Relaxed surfaces of GeCu6 (R-3)

Miller indices refer to the conventional cell with roughly a = 6.8 Å, c = 6.3 Å. A slab's termination, or an adsorbate's site, needn't be the most stable one. Unless it was free, the lattice is the bulk crystal's, which may come from another functional.

A (0001) slab (30 Cu and 5 Ge atoms), relaxed in r2SCAN:
35
Lattice="6.7743 0 0 3.3872 5.8667 0 0 0 22.5805" pbc="T T F"
Ge 0 0 6.945
Cu 4.372 0.86 7.136
Cu 1.946 1.651 7.136
Cu 6.304 2.502 7.121
Cu 3.844 3.356 7.136
Cu 8.23 4.209 7.121
Cu 5.788 5.023 7.121
Cu 2.918 0.564 9.184
Cu 7.238 1.362 9.219
Cu 4.826 2.245 9.184
Cu 2.417 3.057 9.184
Ge 6.774 3.911 9.169
Cu 4.335 4.784 9.219
Cu 8.75 5.587 9.219
Cu 1.448 0.28 11.299
Cu 5.808 1.114 11.299
Ge 3.387 1.956 11.29
Cu 7.741 2.797 11.281
Cu 5.326 3.631 11.281
Cu 2.905 4.473 11.299
Cu 7.256 5.305 11.281
Ge 0 0 13.411
Cu 4.357 0.854 13.397
Cu 1.948 1.666 13.397
Cu 6.311 2.549 13.361
Cu 3.856 3.347 13.397
Cu 8.186 4.191 13.361
Cu 5.826 4.994 13.361
Cu 2.93 0.555 15.444
Cu 4.829 2.26 15.444
Cu 2.402 3.052 15.444
Cu 7.244 1.41 15.46
Cu 4.373 4.755 15.46
Cu 8.706 5.569 15.46
Ge 6.774 3.911 15.635

A (21-31) slab (30 Cu and 5 Ge atoms), relaxed in r2SCAN:
35
Lattice="4.4406 0 0 2.1798 8.9966 0 0 0 22.541" pbc="T T F"
Ge 0.008 0.012 6.959
Cu 2.22 1.273 7.08
Cu 4.424 2.555 7.108
Cu 2.205 3.857 7.116
Cu 4.417 5.135 7.133
Cu 2.2 6.435 7.12
Cu 4.421 7.701 7.125
Cu 2.984 0.005 9.178
Cu 0.76 1.246 9.186
Cu 2.958 2.54 9.189
Ge 5.161 3.826 9.2
Cu 2.932 5.152 9.172
Cu 5.137 6.425 9.185
Cu 2.926 7.718 9.164
Cu 3.694 1.281 11.269
Cu 1.486 2.532 11.262
Cu 3.681 3.868 11.279
Cu 1.473 5.119 11.272
Cu 3.662 6.409 11.27
Ge 5.894 7.698 11.27
Cu 3.685 8.987 11.271
Ge 4.447 2.574 13.341
Cu 2.235 1.247 13.369
Cu 2.21 3.859 13.352
Cu 4.408 5.153 13.355
Cu 2.183 6.394 13.363
Cu 4.421 7.678 13.377
Cu 2.21 8.971 13.356
Cu 0.75 1.264 15.407
Cu 2.962 2.542 15.425
Cu 5.184 3.845 15.432
Cu 2.926 7.695 15.416
Cu 5.147 8.961 15.421
Cu 2.947 5.126 15.461
Ge 5.16 6.387 15.582

A (10-11) slab (24 Cu and 4 Ge atoms), relaxed in r2SCAN with the first 14 atoms held:
28
Lattice="4.4406 0 0 -0.7266 4.3808 0 0 0 30.6913" pbc="T T F"
Ge 2.987 3.524 11.366
Cu 0.024 1.525 11.999
Cu 0.774 3.924 12.598
Cu 2.231 1.901 13.202
Cu 3.017 4.29 13.826
Cu 0.033 2.267 14.43
Cu 1.51 0.284 15.029
Ge 2.261 2.667 15.662
Cu 3.738 0.668 16.295
Cu 0.048 3.067 16.895
Cu 1.504 1.044 17.498
Cu 2.291 3.432 18.123
Cu 3.747 1.41 18.726
Cu 0.057 3.808 19.325
Ge -0.524 4.324 7.243
Cu 0.775 2.298 7.742
Cu 2.38 0.34 8.238
Cu 2.989 2.699 8.86
Cu 0.073 0.752 9.586
Cu 0.775 3.138 10.113
Cu 2.257 1.159 10.723
Ge 1.53 1.809 19.969
Cu 2.285 4.175 20.571
Cu 3.765 2.185 21.166
Cu 0.802 0.219 21.858
Cu 1.52 2.575 22.452
Cu 3.012 0.558 22.949
Cu 3.72 2.936 23.432

A (11-20) slab (24 Cu and 4 Ge atoms), relaxed in r2SCAN:
28
Lattice="4.4406 0 0 -1.4532 5.5564 0 0 0 27.1825" pbc="T T F"
Cu 0.774 2.079 7.296
Cu 2.997 3.193 7.666
Cu 0.784 4.378 8.048
Ge -1.432 5.548 8.351
Cu 2.295 1.16 8.969
Cu 0.034 2.388 9.549
Cu 2.233 3.558 9.991
Cu 0.01 4.797 10.438
Cu 3.707 0.374 10.897
Cu 1.494 1.565 11.428
Ge -0.725 2.782 11.916
Cu 1.492 3.989 12.37
Cu -0.694 5.166 12.865
Cu 2.969 0.778 13.321
Cu 0.745 2 13.861
Cu 2.955 3.169 14.318
Cu 0.769 4.346 14.812
Ge 2.985 5.553 15.267
Cu 2.22 1.213 15.755
Cu 0.007 2.404 16.285
Cu 2.251 3.538 16.745
Cu 0.028 4.777 17.192
Cu 3.68 0.39 17.633
Cu 1.419 1.618 18.214
Ge 3.693 2.786 18.831
Cu 1.477 3.957 19.134
Cu -0.736 5.141 19.517
Cu 2.94 0.7 19.886
